Relaxed structures: amorphous Ge24Se39Te37

A learned potential made each cell by melting and quenching, and DFT then relaxed it at 0 K.

A cell of the glass, with its volume free (Ge24Se39Te37), relaxed in r2SCAN+rVV10:
100
Lattice="14.8427 0 0 0 14.8427 0 0 0 14.8427" pbc="T T T"
Se 8.128 14.38 0.23
Ge 12.889 2.614 0.44
Ge 1.798 6.531 0.352
Ge 5.853 0.08 0.53
Se 3.924 7.593 0.469
Se 8.618 5.509 0.654
Se 10.918 8.777 0.919
Se 10.486 2.194 0.955
Se 7.063 9.095 1.365
Ge 8.925 7.661 1.665
Se 14.123 0.676 1.799
Te 2.564 2.723 1.977
Ge 10.025 4.165 2.143
Te 5.74 5.052 2.169
Te 11.73 14.248 2.24
Te 12.951 11.73 2.309
Te 0.889 9.31 2.521
Se 12.039 5.335 2.719
Te 0.919 6.457 2.797
Te 0.72 12.511 2.796
Te 5.894 0.792 3.038
Se 4.012 10.703 3.155
Te 3.193 0.4 3.293
Se 5.967 12.062 3.401
Ge 7.246 10.067 3.559
Te 9.199 13.231 3.604
Te 3.646 4.513 3.944
Se 8.754 3.444 4.013
Se 9.035 7.215 4.009
Se 9.548 10.718 4.007
Ge 7.389 5.409 4.175
Se 12 2.043 4.39
Ge 12.332 4.344 4.909
Se 12.231 8.198 4.962
Ge 0.955 9.754 5.109
Se 6.368 8.775 5.388
Ge 4.263 9.858 5.403
Te 1.337 12.326 5.514
Se 0.483 1.043 5.626
Se 14.538 4.692 5.668
Se 2.575 8.25 5.989
Te 13.44 10.108 6.078
Te 4.981 2.694 6.202
Se 6.307 5.356 6.222
Ge 9.858 13.746 6.19
Ge 13.035 1.062 6.287
Se 10.718 5.175 6.432
Se 12.253 13.642 6.369
Se 8.963 1.016 6.825
Se 3.966 0.394 7.003
Ge 12.083 7.038 7.048
Se 3.994 11.642 7.01
Te 8.57 11.719 7.201
Ge 1.75 0.887 7.682
Te 14.512 6.348 7.748
Te 3.314 4.676 7.792
Te 12.636 2.47 8.422
Te 10.482 8.334 8.647
Ge 10.32 1.37 8.8
Te 5.357 10.824 9.05
Te 6.914 13.053 9.012
Te 1.119 13.591 9.027
Se 9.247 5.097 9.31
Te 1.854 2.898 9.38
Te 3.164 7.176 9.485
Se 13.053 11.441 9.566
Se 10.258 14.042 9.704
Te 6.288 2.493 9.998
Te 0.752 8.512 9.972
Ge 8.876 2.901 10.138
Ge 11.507 9.871 10.502
Ge 12.326 13.387 10.773
Te 14.451 0.057 10.964
Se 4.247 14.447 11.134
Te 13.265 5.198 11.53
Te 9.469 11.143 11.538
Ge 8.72 5.498 11.602
Te 6.141 5.842 11.838
Te 2.699 5.41 11.904
Ge 0.487 6.784 11.921
Ge 6.044 0.907 12.047
Se 9.422 7.642 12.316
Se 12.844 9.113 12.342
Se 9.44 3.359 12.425
Se 1.764 12.054 12.404
Te 8.277 14.445 12.515
Te 6.383 8.573 12.61
Te 11.251 12.588 13.044
Ge 3.157 13.817 13.138
Te 3.813 9.134 13.254
Se 12.739 0.904 13.403
Ge 11.387 7.683 13.651
Se 1.864 0.865 13.89
Se 5.294 1.982 14.044
Se 0.42 8.047 13.963
Te 12.57 5.424 14.147
Se 1.594 4.414 14.197
Te 0.023 12.06 14.325
Ge 14.607 14.699 14.426
Se 4.576 12.972 14.836

A cell of the glass, with its volume free (Ge24Se39Te37), relaxed in r2SCAN+rVV10:
100
Lattice="14.8143 0 0 0 14.8143 0 0 0 14.8143" pbc="T T T"
Te 6.473 12.617 0.043
Te 6.411 8.426 0.317
Te 10.4 13.61 0.479
Ge 12.744 14.69 0.562
Te 1.249 3.581 0.755
Te 12.941 8.757 0.76
Ge 13.58 2.834 1.087
Se 5.032 4.36 1.092
Se 12.119 4.699 1.168
Te 4.06 0.691 1.491
Te 2.25 9.785 1.521
Te 3.296 12.614 1.589
Te 8.296 6.954 1.746
Ge 13.156 11.222 1.769
Se 8.78 3.153 2.121
Te 7.635 0.915 2.353
Ge 6.992 4.713 2.398
Se 13.143 1.064 2.621
Se 11.216 12.452 2.565
Te 4.586 8.677 2.842
Se 14.021 7.68 2.919
Ge 12.735 5.707 3.234
Te 1.13 13.547 3.223
Ge 3.982 4.129 3.253
Se 7.12 11.624 3.33
Se 2.369 5.877 3.494
Te 2.904 1.862 3.918
Te 14.677 11.286 3.97
Se 10.503 5.881 4.133
Se 10.187 9.709 4.103
Se 8.945 0.032 4.406
Se 5.974 4.475 4.574
Se 13.826 4.14 4.661
Te 6.859 7.765 4.984
Ge 7.995 10.153 4.962
Ge 7.258 13.293 5.067
Ge 1.162 4.967 5.322
Te 2.839 8.826 5.258
Ge 10.818 7.869 5.425
Te 3.886 11.681 5.543
Te 4.964 14.352 5.539
Se 13.116 8.063 6.028
Se 2.291 3.187 6.294
Se 10.636 3.029 6.383
Ge 4.834 7.879 6.682
Se 13.574 0.943 6.817
Te 7.904 11.691 7.025
Se 0.998 6.623 7.063
Te 6.732 2.056 7.166
Se 9.889 7.695 7.619
Se 10.096 14.183 7.627
Te 4.802 5.363 7.738
Ge 11.45 1.343 7.797
Te 8.679 3.935 7.767
Se 1.77 14.248 7.823
Ge 3.832 11.018 8.048
Ge 12.227 7.549 8.166
Se 5.241 9.166 8.614
Ge 14.374 14.511 8.661
Se 12.848 5.334 8.764
Ge 2.265 5.554 8.784
Se 1.64 10.549 8.915
Se 13.329 12.402 9.055
Te 1.139 3.278 9.317
Se 6.726 0.714 9.351
Se 4.929 12.55 9.478
Ge 11.082 13.093 9.528
Te 6.698 6.155 9.647
Se 13.275 8.973 9.76
Ge 3.167 14.143 9.767
Te 9.699 10.846 9.881
Ge 11.848 1.624 10.264
Te 4.531 1.548 10.423
Se 2.017 7.239 10.434
Se 14.168 1.004 10.653
Ge 12.108 5.543 10.98
Ge 11.373 9.202 11.142
Ge 2.102 11.034 11.197
Se 10.257 7.077 11.327
Se 10.688 14.626 11.344
Te 7.278 3.135 11.564
Se 11.086 3.469 11.6
Se 1.891 13.382 11.65
Te 1.732 3.471 12.018
Ge 1.063 5.948 12.189
Te 4.271 10.104 12.307
Te 6.09 7.004 12.385
Se 0.503 9.927 12.59
Te 7.942 11.704 12.6
Se 13.568 6.324 12.694
Te 5.313 14.32 12.964
Se 11.727 10.39 13.204
Te 7.559 1.096 13.442
Te 7.675 5.032 13.563
Ge 2.382 9.044 13.796
Se 13.014 1.71 13.888
Te 9.324 9.758 14.007
Se 2.05 6.723 14.234
Te 1.875 1.094 14.615
Te 14.264 12.665 14.731

A cell of the glass, with its volume free (Ge24Se39Te37), relaxed in r2SCAN+rVV10:
100
Lattice="14.9792 0 0 0 14.9792 0 0 0 14.9792" pbc="T T T"
Te 2.918 2.74 0.222
Se 2.498 6.498 0.238
Se 10.513 5.785 0.269
Se 2.598 10.082 0.282
Se 12.071 2.345 0.717
Se 14.115 8.544 0.823
Ge 3.979 8.246 0.943
Se 10.453 9.145 0.965
Te 13.5 12.995 1.065
Se 5.387 12.019 1.206
Te 10.742 13.387 1.477
Te 7.368 13.527 1.714
Ge 10.843 4.071 1.86
Te 14.344 5.504 2.378
Ge 2.189 2.925 2.744
Te 8.557 3.232 2.764
Te 4.866 0.304 2.925
Se 14.826 3.024 2.993
Te 5.336 4.807 2.972
Te 14.368 14.566 3.095
Se 3.996 8.65 3.279
Se 7.917 7.696 3.61
Se 2.89 4.933 3.8
Te 12.047 5.271 3.83
Se 2.598 0.959 3.994
Ge 5.652 7.141 4.05
Ge 7.857 12.548 4.112
Se 9.736 11.085 4.157
Te 1.611 11.235 4.304
Te 0.294 8.828 4.357
Te 11.712 1.316 4.512
Se 6.199 11.053 4.889
Ge 8.088 9.583 5.048
Ge 5.937 0.327 5.326
Te 14.635 12.912 5.317
Te 9.662 3.108 5.401
Se 8.174 14.481 5.438
Se 12.061 10.134 6.182
Se 5.189 7.002 6.424
Se 4.394 13.9 6.516
Te 6.337 2.566 6.587
Ge 1.453 8.255 6.637
Se 12.976 6.554 6.671
Te 3.903 9.164 6.787
Te 11.954 14.754 6.778
Te 14.848 3.015 6.902
Se 8.496 8.661 7.208
Te 3.667 2.875 7.269
Se 1.816 6.021 7.375
Ge 13.086 8.681 7.749
Ge 10.325 10.038 7.832
Ge 14.585 5.355 7.946
Ge 3.585 0.452 8.147
Ge 12.921 1.821 8.118
Te 10.865 3.476 8.335
Se 0.285 9.304 8.456
Te 9.541 12.416 8.517
Te 1.05 12.582 8.483
Se 1.282 0.143 8.59
Te 5.822 11.26 8.801
Se 11.561 8.946 9.549
Te 9.365 1.565 9.646
Te 12.003 12.974 9.694
Te 6.753 13.664 9.733
Se 6.212 4.241 9.796
Se 13.604 5.76 10.068
Se 4.588 14.898 10.28
Se 13.498 1.353 10.377
Te 2.376 4.657 10.499
Se 8.575 6.9 10.529
Ge 11.403 0.317 10.746
Se 4.834 7.856 10.695
Te 2.304 11.757 10.778
Ge 6.171 9.82 10.966
Ge 6.439 6.164 11.159
Se 3.197 2.643 11.79
Ge 0.331 5.786 11.764
Te 8.596 9.158 11.775
Ge 5.548 3.238 11.868
Te 0.777 8.383 11.954
Se 10.901 3.698 12.135
Se 11.864 7.447 12.508
Se 5.104 11.272 12.543
Te 6.724 1.014 12.563
Te 0.518 12.247 12.835
Se 11.075 14.864 13.042
Se 6.022 5.104 13.272
Se 12.098 11.047 13.376
Ge 12.046 5.286 13.512
Se 8.365 11.749 13.616
Se 14.41 4.774 13.767
Ge 10.532 2.079 13.87
Ge 12.238 8.876 14.373
Ge 6.374 10.698 14.445
Ge 1.162 8.333 14.486
Te 0.763 1.18 14.584
Te 1.971 13.672 14.67
Te 8.071 1.943 14.795
Te 6.372 8.134 14.85
Ge 10.316 11.308 14.965

A cell of the glass, with its volume free (Ge24Se39Te37), relaxed in r2SCAN+rVV10:
100
Lattice="14.9721 0 0 0 14.9721 0 0 0 14.9721" pbc="T T T"
Te 9.395 6.634 0.137
Se 5.725 4.347 0.484
Se 13.634 11.85 0.498
Ge 11.375 12.641 0.53
Te 9.047 2.541 1.038
Ge 13.129 0.806 1.088
Ge 7.877 4.866 1.313
Se 2.239 6.031 1.313
Se 12.999 3.175 1.493
Ge 13.326 9.691 1.475
Te 9.655 10.975 1.594
Te 3.187 11.526 1.698
Ge 1.328 2.064 1.88
Ge 4.525 5.838 1.912
Te 5.948 11.468 1.862
Se 11.301 14.55 1.979
Se 3.649 1.678 2.142
Se 0.148 0.031 2.166
Te 5.751 8.086 2.258
Se 0.48 9.024 2.355
Ge 10.938 3.34 2.645
Te 6.274 14.411 3.16
Te 10.676 5.892 3.262
Te 11.559 9.714 3.343
Se 0.932 3.576 3.662
Te 6.942 2.036 3.915
Te 8.035 5.475 3.896
Ge 3.231 3.042 4.041
Te 2.604 12.652 4.146
Se 4.492 5.08 4.196
Se 10.597 1.811 4.433
Te 14.705 7.735 4.391
Te 8.235 13.227 4.771
Se 3.496 8.761 5.514
Te 4.351 11.148 5.602
Se 3.502 1.369 5.703
Se 13.53 0.365 6.025
Se 13.045 4.468 6.065
Ge 12.1 2.261 6.202
Se 14.702 9.494 6.214
Te 10.625 11.591 6.427
Te 7.213 1.994 6.625
Te 6.94 14.17 7.02
Ge 1.837 8.922 7.217
Te 8.85 9.371 7.404
Se 4.548 4.607 7.487
Te 6.964 7.009 7.548
Ge 3.274 2.6 7.705
Te 0.715 3.026 7.918
Se 1.687 14 7.855
Ge 14.822 0.555 8.02
Se 9.848 4.535 8.109
Ge 12.118 5.217 8.147
Se 1.323 6.812 8.234
Se 11.978 7.577 8.284
Te 6.858 11.05 8.318
Te 10.356 13.5 8.334
Te 10.604 2.105 8.368
Se 13.777 11.554 8.377
Ge 3.439 6.072 9.034
Se 2.515 10.371 9.003
Ge 0.954 12.143 9.191
Se 4.314 1.216 9.306
Te 5.253 7.87 9.507
Ge 12.438 12.911 9.787
Se 6.912 4.123 10.001
Te 13.63 4.43 10.139
Te 13.344 0.346 10.197
Te 8.054 12.111 10.576
Ge 11.758 7.624 10.711
Te 8.203 0.514 10.785
Ge 4.894 3.042 10.759
Te 2.869 4.638 11.128
Se 13.793 8.924 11.068
Se 4.637 13.399 11.332
Se 1.588 1.238 11.432
Se 0.941 12.377 11.55
Te 8.558 3.107 11.664
Se 11.852 5.476 11.698
Te 9.604 8.781 11.746
Te 11.987 11.466 11.926
Ge 2.507 14.096 12.074
Ge 6.132 0.032 12.349
Te 8.134 6.596 12.596
Te 6.801 10.633 12.693
Se 5.055 2.07 12.904
Se 0.334 6.048 13.094
Se 4.343 7.118 13.178
Te 10.325 13.363 13.176
Ge 14.353 8.212 13.269
Ge 0.681 0.985 13.627
Se 13.325 0.391 13.71
Se 1.314 9.368 14.051
Ge 2.191 7.118 14.16
Se 2.109 14.216 14.416
Se 6.781 14.521 14.548
Se 0.993 3.059 14.725
Te 4.96 9.136 14.742
Ge 7.637 12.232 14.693
Se 12.514 8.179 14.769

A cell of the glass, with its volume free (Ge24Se39Te37), relaxed in r2SCAN+rVV10:
100
Lattice="14.8846 0 0 0 14.8846 0 0 0 14.8846" pbc="T T T"
Ge 2.645 4.033 0.053
Te 7.879 5.504 0.238
Se 4.69 8.479 0.171
Se 7.661 10.984 0.161
Te 4.816 2.623 0.721
Te 0.699 7.122 0.754
Se 1.721 10.858 1.21
Se 10.614 9.256 1.432
Se 10.42 1.763 1.502
Ge 12.93 9.707 1.784
Se 1.383 4.853 1.896
Ge 3.769 9.84 1.876
Te 7.258 14.401 2.18
Se 5.178 11.699 2.34
Se 13.25 11.924 2.436
Te 1.992 14.741 2.643
Ge 7.894 6.594 2.684
Te 13.989 2.52 2.769
Te 9.924 14.348 2.777
Te 7.832 3.326 2.934
Se 7.368 8.839 3.144
Te 14.468 8.152 3.207
Se 6.058 5.176 3.331
Se 3.587 8.201 3.607
Ge 9.652 9.435 3.572
Te 3.29 2.025 3.68
Te 10.121 5.697 3.699
Ge 3.611 12.918 3.676
Te 13.361 0.262 4.165
Se 9.783 11.561 4.56
Ge 12.284 11.992 4.719
Te 13.467 4.49 4.799
Se 2.082 11.546 4.862
Se 10.53 7.849 5.114
Se 4.934 14.242 5.158
Se 7.674 2.132 5.267
Te 11.044 1.239 5.353
Ge 3.465 9.701 5.447
Te 13.064 9.611 5.826
Se 5.726 10.369 5.934
Te 1.878 2.515 6.11
Te 1.013 6.357 6.441
Ge 5.393 12.55 6.742
Te 12.801 2.836 6.853
Te 1.359 14.883 6.945
Ge 7.939 3.553 7.191
Te 6.759 7.316 7.348
Se 9.905 4.885 7.457
Te 2.785 8.305 7.531
Te 14.765 11.058 7.604
Te 7.759 13.21 7.676
Te 13.335 13.399 7.749
Te 5.736 4.827 7.821
Se 4.925 1.415 7.923
Se 11.012 12.321 8.168
Te 13.87 6.566 8.335
Se 3.961 12.458 8.629
Ge 8.828 6.603 8.71
Ge 3.281 14.737 8.667
Se 8.559 1.982 8.889
Ge 6.79 0.429 8.993
Te 10.384 8.568 9.31
Te 7.376 11.014 9.813
Se 2.408 5.114 9.863
Se 14.471 2.561 10.023
Ge 0.043 4.913 10.095
Ge 11.293 12.557 10.49
Se 11.326 0.069 10.687
Se 8.129 5.641 10.82
Se 11.915 7.083 10.759
Ge 3.343 10.049 10.798
Se 2.609 0.235 10.899
Se 13.27 11.318 10.923
Te 4.737 7.661 10.996
Se 10.892 3.354 11.053
Se 6.573 14.594 11.25
Se 5.22 3.19 11.53
Ge 10.303 5.558 11.758
Ge 4.65 0.931 11.939
Ge 13.098 3.146 11.876
Ge 3.086 4.172 11.949
Te 7.038 8.832 11.865
Te 9.242 11.728 11.863
Se 14.024 5.316 12.315
Se 1.468 9.294 12.293
Se 4.211 11.709 12.837
Ge 11.331 0.328 13.05
Se 1.634 2.729 13.166
Ge 13.497 11.737 13.246
Se 0.635 12.993 13.509
Se 3.332 5.874 13.577
Se 13.265 1.597 13.675
Ge 2.007 11.052 13.746
Ge 5.825 10.148 13.819
Te 9.276 1.638 14.129
Te 13.473 9.282 14.139
Te 10.478 6.024 14.308
Te 11.364 12.88 14.252
Te 4.158 0.275 14.439
Te 7.872 13.516 14.518

A cell of the glass, with its volume free (Ge24Se39Te37), relaxed in r2SCAN+rVV10:
100
Lattice="14.8787 0 0 0 14.8787 0 0 0 14.8787" pbc="T T T"
Te 11.922 4.296 0.022
Ge 2.137 5.846 0.12
Se 0.987 3.811 0.333
Se 4.501 5.825 0.251
Te 3.047 10.355 0.372
Se 9.154 12.339 0.561
Te 0.647 11.607 0.676
Ge 6.269 0.462 1.106
Se 5.151 2.552 1.444
Te 9.977 3.011 1.467
Se 11.552 0.219 1.64
Te 7.922 4.997 1.604
Se 14.002 7.683 1.606
Se 5.525 13.171 1.745
Ge 9.431 7.086 1.894
Ge 12.863 5.573 2.124
Te 1.55 7.321 2.224
Ge 9.507 13.962 2.233
Ge 9.615 10.859 2.514
Se 7.949 0.824 2.743
Ge 1.175 3.646 2.715
Se 1.712 1.338 2.842
Se 11.97 10.154 2.796
Te 7.923 8.885 3.11
Se 11.042 6.343 3.497
Se 13.96 4.217 3.739
Te 2.944 5.121 3.996
Se 9.399 12.597 4.154
Se 3.779 10.843 4.496
Se 13.029 0.561 4.563
Ge 3.018 1.532 4.822
Se 4.563 3.289 4.885
Se 0.817 13.027 4.852
Se 4.553 14.595 4.927
Te 6.341 6.601 4.983
Ge 11.941 9.597 5.091
Te 1.827 9.524 5.538
Ge 3.081 12.839 5.558
Se 13.688 8.032 5.651
Ge 14.853 0.038 5.963
Se 10.028 8.443 6.11
Te 8.203 5.211 6.411
Se 1.503 1.69 6.62
Se 12.048 11.444 6.609
Ge 12.005 0.948 6.659
Se 11.253 3.128 6.841
Se 9.824 14.744 6.804
Se 7.192 2.396 6.964
Te 4.818 8.059 7.281
Te 1.399 5.406 7.538
Ge 10.244 10.287 7.634
Te 12.355 7.221 7.718
Se 8.22 11.482 7.709
Te 6.356 14.838 7.742
Se 3.361 12.567 7.87
Ge 2.106 10.535 8.016
Se 13.67 14.818 8.05
Ge 9.369 2.003 8.207
Ge 9.381 13.301 8.743
Se 3.908 2.624 8.809
Te 6.237 5.423 8.923
Te 7.008 8.155 8.925
Te 14.827 7.076 9.179
Te 14.667 11.116 9.192
Se 3.186 9.009 9.394
Ge 2.57 4.403 9.669
Se 11.295 12.667 9.927
Se 7.739 14.526 9.918
Te 2.548 0.75 10.052
Te 11.071 9.93 10.204
Te 10.008 7.143 10.516
Te 7.617 3.481 10.582
Te 12.215 1.572 10.673
Te 11.388 4.255 10.681
Te 4.149 6.04 10.925
Se 4.525 14.308 10.891
Ge 13.798 5.249 10.956
Te 0.63 3.304 11.09
Te 0.807 10.097 11.559
Te 14.765 14.13 11.728
Se 9.098 10.529 11.772
Te 10.334 0.745 12.486
Se 3.918 2.808 12.617
Ge 9.094 8.284 12.682
Se 5.728 11.815 12.845
Ge 4.61 0.571 12.971
Se 1.478 6.996 13.01
Te 13.805 6.727 13.108
Ge 14.63 11.889 13.126
Te 7.746 4.437 13.163
Te 6.675 7.674 13.402
Se 6.902 0.472 13.707
Te 12.14 11.89 13.948
Te 14.344 0.688 14.037
Ge 5.373 3.734 14.235
Ge 11.981 14.501 14.212
Se 2.967 14.42 14.337
Te 6.706 10.158 14.588
Ge 4.328 12.509 14.658
Te 10.691 8.344 14.8
